Relaxed structures: amorphous SiO2/HfO2 with an oxide layer of 75% Ge and 25% Ho

Each slab has the added oxide between SiO2 below and HfO2 above. Learned potentials melted, quenched and relaxed it. DFT then relaxed only its middle, for up to 12 steps.

A slab (Ge6Hf24Ho2O111Si24), relaxed in r2SCAN:
167
Lattice="10.5 0 0 0 10.5 0 0 0 29" pbc="T T F"
O 3.78 10.468 5.14
O 1.109 0.936 5.219
O 9.047 0.356 5.43
O 6.567 9.819 5.399
O 8.426 7.992 5.557
Si 2.573 0.771 5.9
Si 8.095 9.594 5.931
Si 10.237 1.318 6.054
O 10.096 2.97 6.064
O 6.473 6.124 6.056
Si 5.128 10.182 6.064
O 3.135 2.263 6.238
O 8.878 5.301 6.303
Si 7.968 6.648 6.413
O 5.051 3.951 6.584
O 5.435 1.147 6.746
O 4.681 8.892 6.949
Si 4.541 2.48 7.034
Si 9.962 4.317 7.026
Si 5.628 5.337 7.207
O 0.673 5.413 7.306
O 2.347 10.496 7.335
O 8.275 9.634 7.544
O 10.433 0.871 7.609
O 2.32 7.533 7.724
O 4.578 6.407 7.814
O 7.896 7.128 7.982
Si 3.906 7.888 7.963
Si 0.96 6.769 8.2
O 10.276 7.886 8.187
Si 1.273 0.52 8.44
O 6.603 4.826 8.405
O 9.624 3.639 8.473
Si 8.754 8.41 8.496
O 4.354 2.448 8.641
O 4.16 8.554 9.417
O 1.67 1.733 9.502
O 1.048 9.776 9.476
O 1.228 6.228 9.676
Si 9.112 3.288 9.996
Si 6.715 4.962 10
O 8.45 8.824 9.983
Si 4.251 3.146 10.092
O 2.972 4.162 10.077
O 8.211 1.987 10.455
O 8.208 4.553 10.459
O 6.49 6.488 10.467
O 5.569 3.964 10.576
Si 2.325 5.55 10.625
O 10.447 3.077 10.863
O 3.573 6.522 10.907
Si 3.875 8.1 10.942
Si 1.192 2.07 11.081
Si 1.167 9.594 11.089
O 4.067 1.956 11.184
O 2.59 8.925 11.485
Si 8.875 8.925 11.53
O 10.469 8.638 11.649
O 0.983 0.584 11.716
Si 6.466 7.192 11.914
O 5.209 8.249 11.883
Si 7.91 1.356 11.967
O 1.471 5.394 11.957
O 6.312 1.036 12.079
O 8.61 10.394 12.057
O 1.908 2.864 12.327
O 7.877 7.904 12.303
Si 4.833 1.453 12.527
O 6.304 5.972 12.975
Si 1.675 4.291 13.096
O 3.917 0.244 13.159
O 8.482 2.111 13.249
O 4.986 2.584 13.679
O 3.104 4.717 13.797
O 0.458 4.543 14.099
Ge 4.333 3.857 14.632
Ge 6.65 6.049 14.676
Ge 3.829 9.885 14.668
O 0.933 2.142 14.779
O 2.789 8.494 14.857
Ho 9.424 1.394 15.031
O 6.083 7.658 15.074
O 8.288 6.106 15.23
O 5.618 4.793 15.332
O 0.253 10.02 15.26
O 5.414 10.136 15.355
Hf 10.018 5.252 15.635
O 0.56 7.021 15.741
Ge 1.145 8.661 15.729
O 3.045 0.371 15.945
Ge 2.136 1.867 15.875
Ge 6.68 9.082 15.889
O 3.405 3.149 15.993
O 8.033 10.194 15.956
O 9.081 3.451 16.075
O 1.735 8.835 17.471
O 1.845 1.823 17.63
O 6.958 8.481 17.563
O 9.718 1.469 17.736
O 1.873 4.997 17.71
O 7.21 1.71 17.794
O 9.767 5.389 17.753
O 4.337 8.802 17.809
O 4.464 5.093 17.888
O 7.26 5.186 17.855
Ho 3.122 6.873 17.908
O 9.511 8.641 17.948
O 4.355 1.66 18.039
Hf 8.352 3.399 17.995
Hf 3.204 10.443 18.139
Hf 8.386 10.449 18.078
Hf 3.218 3.497 18.226
Hf 8.354 6.901 18.247
Hf 0.487 1.679 19.328
Hf 0.598 5.166 19.316
Hf 0.486 8.689 19.324
Hf 5.848 1.679 19.375
Hf 5.816 5.167 19.37
O 1.604 6.982 19.429
Hf 5.656 8.636 19.368
O 6.901 10.326 19.455
O 1.67 10.442 19.466
O 1.7 3.369 19.642
O 6.912 3.419 19.591
O 9.654 3.415 19.637
O 6.932 6.988 19.637
O 4.396 6.947 19.777
O 9.624 6.877 19.833
O 4.383 10.361 19.846
O 9.644 10.454 19.809
O 4.427 3.456 19.867
O 0.291 1.669 21.473
O 5.544 1.67 21.478
O 0.294 5.165 21.471
O 5.543 5.171 21.479
O 0.293 8.666 21.473
O 5.546 8.666 21.477
O 3.018 1.672 21.675
O 8.264 1.67 21.666
O 3.016 5.173 21.673
O 8.266 5.173 21.666
O 3.016 8.674 21.674
O 8.268 8.67 21.667
Hf 4.132 3.424 21.963
Hf 9.38 3.421 21.952
Hf 4.13 6.924 21.965
Hf 9.382 6.921 21.953
Hf 4.132 10.422 21.966
Hf 9.381 10.422 21.954
Hf 1.545 1.671 23.059
Hf 6.798 1.669 23.06
Hf 1.544 5.169 23.059
Hf 6.799 5.171 23.06
Hf 1.543 8.67 23.06
Hf 6.8 8.668 23.06
O 0.251 3.422 23.427
O 5.504 3.424 23.436
O 0.25 6.921 23.428
O 5.504 6.926 23.435
O 0.252 10.421 23.428
O 5.506 10.42 23.435
O 2.692 3.421 23.487
O 7.945 3.421 23.479
O 2.69 6.921 23.488
O 7.947 6.919 23.483
O 2.692 10.422 23.49
O 7.947 10.42 23.482

A slab (Ge6Hf24Ho2O111Si24), relaxed in r2SCAN:
167
Lattice="10.5 0 0 0 10.5 0 0 0 29" pbc="T T F"
O 0.8 4.905 5.176
O 2.121 7.28 5.16
O 0.813 2.128 5.521
O 10.127 7.461 5.531
O 3.674 9.359 5.465
O 4.831 1.484 5.569
O 3.021 3.514 5.636
Si 0.868 6.426 5.743
O 6.137 9.443 5.8
Si 1.425 3.586 5.924
O 0.05 10.174 5.934
Si 4.831 10.38 6.043
Si 3.241 7.932 6.131
Si 4.372 2.923 6.325
O 5.405 4.219 6.309
O 4.287 6.705 6.316
Si 9.913 8.779 6.484
O 6.742 6.724 6.552
Si 0.687 0.964 6.671
O 8.355 8.876 6.714
Si 6.857 8.357 6.796
Si 5.452 5.758 6.923
O 2.126 0.716 7.413
O 1.055 6.288 7.362
O 1.073 3.748 7.499
O 2.691 8.242 7.649
O 4.603 10.493 7.636
O 10.264 1.556 7.895
O 4.023 2.496 7.868
O 0.096 8.623 7.946
Si 3.498 0.993 8.266
Si 1.317 7.613 8.252
O 6.269 8.581 8.282
O 5.309 5.519 8.529
Si 0.381 2.865 8.654
O 9.649 3.674 9.27
O 1.585 2.657 9.715
Si 5.757 8.327 9.806
O 3.66 0.917 9.868
Si 4.508 5.733 9.923
O 1.442 7.541 9.871
O 3.065 4.965 10.021
O 4.448 7.351 9.977
O 7.018 7.605 10.521
O 5.326 9.632 10.629
Si 2.066 3.867 10.705
Si 4.89 0.656 10.933
Si 9.668 3.804 10.885
O 9.614 7.818 10.946
O 6.203 1.548 11.049
O 0.652 4.5 11.213
O 8.392 4.788 11.179
O 5.336 5.246 11.248
Si 0.679 7.98 11.23
O 9.492 2.372 11.552
Si 8.137 8.028 11.604
O 0.968 9.532 11.745
O 2.849 3.119 11.898
O 7.92 9.489 12.142
Ho 7.958 1.097 12.201
O 4.136 0.848 12.414
O 1.204 7.046 12.474
Si 8.144 5.268 12.684
Si 5.31 5.393 12.844
O 8.076 6.866 12.791
Si 3.125 1.969 12.963
Si 0.878 10.272 13.18
O 1.745 1.14 13.39
O 9.436 4.636 13.414
O 6.749 4.651 13.4
O 5.482 6.94 13.381
O 9.89 0.217 13.586
O 4.041 4.867 13.604
Ge 1.058 7.318 14.185
O 1.69 9.237 14.249
O 7.83 1.918 14.338
O 3.336 2.605 14.45
O 9.942 7.949 14.475
Si 10.091 4.455 14.862
O 0.717 5.662 14.977
O 0.591 3.213 15.124
Ge 5.532 7.135 15.102
O 2.604 7.216 15.061
Ho 2.846 4.792 15.307
Hf 9.101 0.608 15.431
O 4.88 8.728 15.363
O 7.894 9.563 15.359
Ge 8.604 8.02 15.542
Ge 3.119 8.937 15.574
Hf 1.884 1.727 15.668
Hf 7.128 3.211 15.683
O 7.243 6.855 15.655
O 8.773 4.423 15.806
O 3.367 0.229 15.935
O 0.469 0.49 16.023
O 4.647 5.948 16.107
O 5.54 2.338 16.608
O 8.209 1.934 16.849
O 2.595 3.006 17.135
O 9.174 7.656 17.19
O 2.999 8.504 17.344
O 6.685 4.538 17.433
O 2.262 5.706 17.513
Hf 4.524 0.963 17.57
O 9.143 10.288 17.69
O 6.274 10.44 17.835
Hf 7.784 6.251 17.912
O 5.985 7.318 17.904
O 9.737 5.249 18.019
Hf 4.105 6.486 18.078
Ge 7.827 0.81 18.27
O 2.56 0.749 18.422
Ge 0.81 5.971 18.419
O 0.367 2.29 19.017
O 0.779 7.607 18.999
O 4.47 2.366 19.112
Hf 2.326 2.633 19.077
Hf 6.017 3.663 19.131
Hf 9.564 8.89 19.091
Hf 2.543 9.287 19.176
O 7.739 2.327 19.267
Hf 9.478 3.586 19.264
Hf 6.031 8.811 19.272
O 7.915 7.659 19.418
O 4.543 5.056 19.453
O 4.107 7.789 19.538
O 4.433 10.199 19.608
O 0.931 4.748 19.704
O 7.745 4.931 19.672
O 0.711 9.996 19.737
O 7.798 10.166 19.744
O 2.559 3.716 21.304
O 6.056 3.718 21.306
O 9.558 3.713 21.308
O 2.558 8.964 21.32
O 6.057 8.966 21.32
O 9.557 8.962 21.319
O 2.559 0.991 21.507
O 6.061 0.991 21.509
O 9.559 0.985 21.512
O 2.558 6.243 21.505
O 6.063 6.243 21.51
O 9.56 6.241 21.506
Hf 0.809 5.128 21.79
Hf 4.309 5.131 21.79
Hf 7.811 5.128 21.793
Hf 0.81 10.376 21.803
Hf 4.309 10.378 21.803
Hf 7.808 10.376 21.805
Hf 2.56 2.467 22.889
Hf 6.059 2.466 22.89
Hf 9.56 2.462 22.892
Hf 2.559 7.709 22.899
Hf 6.061 7.712 22.901
Hf 9.561 7.709 22.899
O 0.81 1.318 23.322
O 4.31 1.319 23.32
O 7.809 1.317 23.325
O 0.812 3.757 23.261
O 4.306 3.759 23.261
O 7.805 3.755 23.263
O 0.809 6.562 23.321
O 4.309 6.564 23.319
O 7.815 6.562 23.323
O 0.809 9.004 23.275
O 4.308 9.004 23.275
O 7.804 9.003 23.277

A slab (Ge6Hf24Ho2O111Si24), relaxed in r2SCAN:
167
Lattice="10.5 0 0 0 10.5 0 0 0 29" pbc="T T F"
O 8.537 1.519 5.163
O 7.627 9.33 5.199
O 7.318 6.586 5.265
O 8.149 4.062 5.438
O 9.685 7.836 5.395
O 0.241 3.421 5.505
O 1.026 5.926 5.669
Si 9.214 2.897 5.822
O 5.529 4.662 5.809
Si 8.112 7.9 5.829
Si 7.677 0.293 5.893
Si 7.079 5.138 5.999
O 2.837 4.144 6.057
Si 0.442 7.311 6.247
O 6.146 0.677 6.327
Si 1.261 4.443 6.306
O 1.574 8.473 6.513
Si 4.309 4.074 6.735
O 4.557 2.524 7.047
O 8.451 0.153 7.311
O 9.367 2.627 7.42
O 7.882 7.853 7.45
Si 5.653 1.527 7.646
O 7.405 5.312 7.591
O 10.353 6.924 7.698
O 3.285 7.091 7.811
O 0.984 4.418 7.926
Si 2.449 8.462 7.897
Si 8.473 1.536 8.18
O 7.002 2.208 8.249
O 4.376 4.827 8.17
O 3.362 9.729 8.245
Si 7.291 6.694 8.439
O 5.745 7.101 8.587
Si 4.351 6.326 8.746
O 5.099 0.775 8.963
O 1.449 8.374 9.149
Si 0.047 7.564 9.166
Si 3.585 0.385 9.343
O 2.667 1.726 9.343
Si 0.555 4.698 9.464
O 9.039 0.904 9.609
O 9.454 8.664 9.577
O 8.055 6.418 9.825
O 9.632 4.039 9.921
O 0.374 6.242 10.061
O 1.911 4.224 10.195
O 4.033 6.552 10.353
Si 9.527 10.069 10.416
Si 2.54 2.786 10.607
O 3.306 10.085 10.722
Ge 8.319 4.908 10.752
O 0.611 10.171 10.784
O 6.855 4.123 11.088
O 3.888 2.894 11.411
Si 1.95 9.569 11.448
O 1.275 2.27 11.513
O 2.133 7.945 11.727
Si 3.585 7.106 11.826
O 8.706 9.786 11.779
O 9.075 5.544 12.283
Ho 5.172 4.202 12.551
O 4.589 8.149 12.602
O 3.175 5.838 12.718
O 1.979 10.271 12.897
Ge 1.388 1.396 12.963
Ho 0.891 6.441 13.168
Si 8.926 8.937 13.163
O 7.895 7.681 13.275
O 10.395 8.276 13.29
O 10.216 1.181 13.44
O 4.737 0.232 13.498
O 6.572 5.468 13.544
Si 8.004 6.083 13.478
Si 4.604 9.149 13.908
O 2.412 2.1 14.176
O 5.105 2.923 14.32
Ge 4.094 1.575 14.443
O 8.473 9.925 14.384
O 3.185 9.021 14.709
O 8.946 5.635 14.777
O 5.804 8.864 14.971
Ge 9.938 1.441 15.108
O 10.024 3.199 15.132
O 1.337 6.17 15.252
Si 9.037 4.341 15.738
O 7.57 3.653 15.988
Hf 7.299 9.659 15.971
O 0.693 0.647 16.13
O 3.761 0.83 16.099
Hf 2.358 9.854 16.244
O 8.705 1.041 16.325
Si 1.774 6.496 16.723
O 8.55 8.325 16.712
O 2.748 7.818 16.836
O 6.351 0.88 16.909
Ge 7.163 2.435 17.156
O 9.627 4.8 17.171
O 2.622 5.497 17.724
O 0.576 6.798 17.848
O 5.952 9.075 17.839
O 5.638 3.008 17.882
Hf 10.01 0.852 18.065
O 5.334 6.136 18.065
O 0.685 9.573 18.05
O 3.355 9.847 18.08
Hf 4.555 1.1 18.152
O 3.226 2.624 18.226
Hf 4.36 7.905 18.23
O 0.39 2.685 18.257
Hf 9.559 8.148 18.362
O 8.434 2.397 18.457
Hf 4.239 4.385 18.525
Ge 9.474 3.927 18.689
O 8.616 10.07 18.806
O 8.122 4.86 19.31
O 7.988 7.681 19.52
O 2.834 7.757 19.634
Hf 6.838 9.498 19.633
Hf 1.815 2.582 19.73
Hf 1.55 6.14 19.657
Hf 6.707 6.063 19.686
O 5.612 0.6 19.814
Hf 1.864 9.663 19.753
O 0.339 0.804 20.027
O 2.892 0.875 19.963
O 2.734 4.442 19.985
O 0.145 4.468 19.998
O 5.359 4.575 20.142
O 5.451 7.92 20.084
O 0.281 7.868 20.152
O 1.397 2.616 21.773
O 6.644 2.62 21.753
O 1.395 6.12 21.776
O 6.642 6.125 21.755
O 1.396 9.622 21.774
O 6.642 9.631 21.751
O 4.115 2.623 21.956
O 9.369 2.617 21.96
O 4.113 6.124 21.953
O 9.37 6.121 21.963
O 4.113 9.624 21.954
O 9.369 9.62 21.959
Hf 5.232 0.874 22.235
Hf 5.231 4.374 22.236
Hf 5.23 7.875 22.234
Hf 10.487 0.869 22.255
Hf 10.484 4.369 22.258
Hf 10.485 7.872 22.258
Hf 7.892 2.619 23.341
Hf 7.892 6.122 23.342
Hf 7.892 9.622 23.34
Hf 2.651 2.62 23.355
Hf 2.651 6.121 23.355
Hf 2.651 9.622 23.356
O 1.356 0.873 23.732
O 6.6 0.878 23.712
O 1.354 4.371 23.732
O 6.599 4.376 23.709
O 1.355 7.873 23.733
O 6.6 7.881 23.705
O 3.8 0.871 23.773
O 9.042 0.868 23.774
O 3.799 4.373 23.77
O 9.038 4.369 23.773
O 3.8 7.871 23.772
O 9.04 7.872 23.775

A slab (Ge6Hf24Ho2O111Si24), relaxed in r2SCAN:
167
Lattice="10.5 0 0 0 10.5 0 0 0 29" pbc="T T F"
O 0.289 7.352 5.225
O 8.168 8.371 5.223
O 7.539 0.433 5.383
O 8.546 5.795 5.433
O 2.95 8.216 5.43
O 5.524 9.154 5.355
O 7.878 3.098 5.759
Si 9.219 7.242 5.758
Si 7.068 9.426 5.825
O 3.415 0.221 6.085
O 10.325 4.081 6.13
Si 4.06 9.236 6.084
O 9.895 1.526 6.152
Si 1.636 7.568 6.151
Si 8.265 1.59 6.26
O 1.94 2.366 6.278
Si 8.732 4.411 6.251
Si 0.412 2.685 6.695
O 2.099 6.208 6.924
Si 2.875 1.327 7.129
O 1.203 8.597 7.341
O 9.375 7.399 7.375
O 7.112 9.356 7.457
O 4.313 8.902 7.635
O 7.849 1.303 7.839
O 4.19 2.051 7.775
O 8.316 4.594 7.795
O 6.399 6.759 8.066
Si 10.303 8.498 8.138
O 9.588 9.929 8.089
O 1.874 0.763 8.319
O 0.317 2.795 8.323
O 5.764 4.244 8.324
O 3.12 4.274 8.349
Si 2.657 5.803 8.399
Si 8.041 10.284 8.424
Si 5.115 7.72 8.534
Si 6.977 5.274 8.604
Si 4.426 3.384 8.678
O 3.954 6.67 8.854
Si 1.001 1.756 9.326
O 1.516 5.926 9.501
O 0.059 8.102 9.658
O 5.466 8.335 9.981
O 7.688 10.101 9.959
O 10.388 0.885 10.104
O 4.58 2.861 10.22
O 7.178 5.391 10.218
O 4.658 0.19 10.499
O 1.725 2.671 10.502
Si 0.968 7.062 10.472
O 2.136 7.932 11.155
Si 5.175 9.329 11.195
Si 4.626 1.625 11.267
O 8.511 7.925 11.287
O 8.582 2.35 11.409
Si 7.978 9.421 11.404
Si 9.72 1.212 11.541
O 0.106 6.3 11.58
Si 6.871 5.469 11.848
Si 1.883 2.382 12.111
O 6.524 9.396 12.117
O 5.904 1.533 12.233
O 3.282 1.579 12.187
O 9.059 10.361 12.154
Si 9.302 6.923 12.297
O 5.798 6.52 12.377
O 4.123 8.928 12.4
O 0.485 1.621 12.472
O 6.48 4.013 12.45
Ge 7.297 2.504 12.621
O 8.303 5.72 12.61
Si 2.549 8.475 12.606
O 1.601 9.746 13.007
O 2.033 3.418 13.403
O 9.784 7.75 13.57
O 2.668 7.386 13.758
O 8.053 1.94 14.055
Ho 5.163 7.572 14.14
Ge 0.951 10.274 14.526
O 0.693 1.504 15.016
Ge 2.069 2.666 15.043
O 9.998 5.574 15.12
O 7.165 7.913 15.234
O 9.887 9.835 15.202
Ho 1.775 6.155 15.325
O 3.437 1.68 15.45
O 4.093 6.03 15.393
Hf 9.181 7.533 15.447
Hf 8.902 1.233 15.718
O 4.867 9.238 15.694
O 2.009 9.768 15.804
O 1.676 3.975 16.13
O 7.422 0.207 16.341
O 0.631 7.677 16.273
O 8.915 3.102 16.438
Ge 9.336 4.739 16.522
Hf 3.768 0.065 16.605
Ge 4.525 5.794 17.048
O 8.257 6.1 16.987
Hf 6.723 8.982 16.962
O 5.619 4.492 17.339
O 8.955 8.521 17.305
Hf 0.473 9.385 17.47
O 9.891 0.656 17.616
O 5.399 7.207 17.598
O 2.816 5.905 17.781
O 10.321 5.105 17.928
O 5.408 10.281 17.976
O 2.374 10.134 18.116
O 2.858 2.521 18.254
Hf 1.544 4.034 18.354
Hf 8.924 6.932 18.774
O 5.461 2.326 19.029
O 0.451 7.889 18.98
O 7.295 8.163 19.003
Hf 6.335 4.026 19.128
O 8.098 3.013 19.221
Hf 9.362 1.541 19.439
O 0.59 2.624 19.4
Ge 5.817 0.722 19.48
Hf 2.28 1.125 19.515
Hf 2.212 7.012 19.521
Hf 5.636 7.194 19.664
O 7.556 5.684 19.798
O 3.882 8.015 19.769
O 7.525 0.318 19.887
O 1.288 5.286 19.941
O 4.712 5.326 19.854
O 0.565 0.116 19.989
O 4.173 0.305 20.083
O 2.459 1.396 21.611
O 5.955 1.392 21.61
O 9.458 1.39 21.61
O 2.451 6.644 21.606
O 5.958 6.641 21.608
O 9.46 6.641 21.608
O 2.456 4.117 21.801
O 5.958 4.116 21.801
O 9.458 4.112 21.797
O 2.458 9.369 21.802
O 5.957 9.365 21.8
O 9.458 9.365 21.799
Hf 0.706 5.235 22.09
Hf 4.207 5.233 22.089
Hf 7.709 5.232 22.09
Hf 0.708 10.485 22.093
Hf 4.208 10.486 22.094
Hf 7.708 10.483 22.092
Hf 2.457 2.65 23.194
Hf 5.957 2.648 23.193
Hf 9.457 2.648 23.192
Hf 2.456 7.898 23.19
Hf 5.957 7.898 23.189
Hf 9.458 7.897 23.191
O 0.708 1.358 23.565
O 4.208 1.358 23.566
O 7.707 1.357 23.562
O 0.705 3.799 23.619
O 4.207 3.8 23.619
O 7.709 3.799 23.62
O 0.707 6.606 23.564
O 4.203 6.608 23.557
O 7.709 6.607 23.56
O 0.706 9.049 23.62
O 4.208 9.048 23.619
O 7.706 9.048 23.619

A slab (Ge6Hf24Ho2O111Si24), relaxed in r2SCAN:
167
Lattice="10.5 0 0 0 10.5 0 0 0 29" pbc="T T F"
O 8.62 4.161 5.219
O 5.714 4.137 5.412
O 0.747 5.16 5.377
O 2.702 7.331 5.505
O 5.277 7.773 5.691
O 3.892 2.138 5.839
O 7.341 6.293 5.828
Si 7.195 4.681 5.89
Si 10.064 4.243 6.039
O 3.81 9.864 6.016
O 3.202 4.806 6.128
Si 2.022 5.938 6.094
Si 4.367 3.67 6.262
Si 3.845 8.242 6.259
O 0.061 2.708 6.388
Si 6.628 7.547 6.545
O 7.486 8.92 6.477
O 9.301 0.423 6.657
Si 3.911 0.792 6.797
Si 8.727 9.537 7.309
O 7.202 4.192 7.428
O 9.757 8.275 7.391
Si 9.943 1.676 7.512
O 9.688 4.899 7.49
O 1.394 6.51 7.477
O 2.667 0.768 7.808
O 5.21 1.019 7.793
O 4.679 3.568 7.851
O 3.847 7.892 7.863
O 6.277 7.185 8.112
Si 0.535 7.675 8.197
Si 8.517 4.153 8.347
O 1.433 8.998 8.441
O 8.979 2.593 8.464
O 0.371 0.977 8.644
Si 1.675 0.043 8.845
Si 5.148 2.332 8.78
O 8.257 10.079 8.759
Si 4.896 7.31 8.97
O 4.464 5.792 9.262
O 6.425 2.437 9.694
O 2.242 4.253 9.705
O 0.151 7.125 9.713
O 3.884 2.19 9.84
O 8.316 4.749 9.796
Si 3.219 5.48 10.194
O 1.945 0.121 10.447
O 5.123 8.094 10.357
Si 8.355 9.985 10.38
O 2.56 6.887 10.548
Si 3.024 3.199 10.726
O 8.17 8.428 10.816
O 9.823 10.43 10.883
O 7.338 0.498 11.124
Si 1.041 7.145 11.096
Si 6.568 1.938 11.265
Si 8.076 4.575 11.381
O 3.786 4.568 11.467
Si 0.766 10.149 11.486
O 7.282 5.97 11.734
O 7.386 3.207 11.843
O 0.971 8.591 11.79
O 2.333 2.65 12.043
Si 4.998 8.312 11.974
O 5.254 1.789 12.127
Si 7.794 7.483 12.084
O 9.48 4.508 12.162
O 0.917 6.05 12.287
O 4.144 9.576 12.318
O 6.504 8.287 12.701
O 0.996 0.507 12.836
O 4.429 6.971 12.786
Ho 3.541 0.949 13.022
O 9.087 7.27 13.05
Ge 9.836 5.676 13.401
Ho 2.526 4.461 13.461
Si 0.722 0.293 14.443
Ge 4.924 7.02 14.477
O 8.556 5.023 14.577
O 0.679 5.145 14.555
O 2.877 2.715 14.728
O 10.273 9.561 14.739
O 4.83 1.02 14.916
O 4.015 5.478 14.856
O 2.253 10.424 14.878
O 0.149 1.642 15.149
O 7.77 1.55 15.241
O 4.532 8.539 15.203
O 7.626 9.007 15.395
O 6.294 6.377 15.531
Hf 6.511 0.094 15.579
O 2.06 7.29 15.597
Ge 3.665 1.815 16.002
Ge 0.804 6.184 16.001
Ge 7.933 5.55 16.096
O 9.682 6.888 16.077
Ge 9.217 1.825 16.182
Hf 9.313 8.901 16.331
Hf 2.801 9.016 16.287
Hf 5.034 4.888 16.513
O 6.867 4.166 16.704
O 3.329 0.477 17.099
O 4.259 3.132 17.064
O 9.319 3.247 17.145
O 9.15 0.326 17.19
O 1.161 5.228 17.378
O 0.992 8.991 17.37
O 6.18 0.177 17.472
O 8.148 5.848 17.872
O 4.106 8.543 17.907
O 8.164 8.592 18.127
O 4.439 5.611 18.203
Hf 8.097 3.77 18.744
Hf 4.53 10.469 18.817
Hf 7.975 0.025 18.988
O 7.719 1.909 18.952
O 4.14 1.756 19.277
Hf 4.404 3.615 19.346
Hf 0.965 5.474 19.311
O 10.221 7.117 19.419
Hf 8.114 7.175 19.449
Hf 4.303 7.296 19.438
Hf 0.986 8.776 19.361
O 2.27 7.051 19.495
O 6.283 4.21 19.724
O 9.667 4.549 19.788
O 6.209 6.987 19.779
O 2.78 9.72 19.817
O 9.779 9.876 19.835
O 2.659 4.435 19.855
O 6.207 9.904 19.863
O 0.978 3.151 21.465
O 4.477 3.156 21.463
O 7.985 3.151 21.465
O 0.982 8.4 21.473
O 4.481 8.405 21.47
O 7.99 8.4 21.474
O 0.977 0.428 21.668
O 4.479 0.43 21.662
O 7.982 0.427 21.667
O 0.98 5.679 21.666
O 4.481 5.683 21.658
O 7.982 5.679 21.662
Hf 2.731 4.568 21.946
Hf 6.23 4.569 21.946
Hf 9.731 4.566 21.951
Hf 2.728 9.817 21.955
Hf 6.229 9.818 21.954
Hf 9.731 9.815 21.959
Hf 4.478 1.906 23.047
Hf 0.978 1.906 23.053
Hf 7.98 1.903 23.051
Hf 0.981 7.151 23.057
Hf 4.483 7.153 23.052
Hf 7.984 7.15 23.056
O 2.728 3.201 23.421
O 6.227 3.2 23.417
O 9.729 3.199 23.426
O 2.73 8.449 23.429
O 6.232 8.448 23.426
O 9.734 8.447 23.436
O 2.729 0.76 23.477
O 6.227 0.76 23.475
O 9.728 0.758 23.481
O 2.735 6.006 23.474
O 6.231 6.006 23.474
O 9.73 6.005 23.479
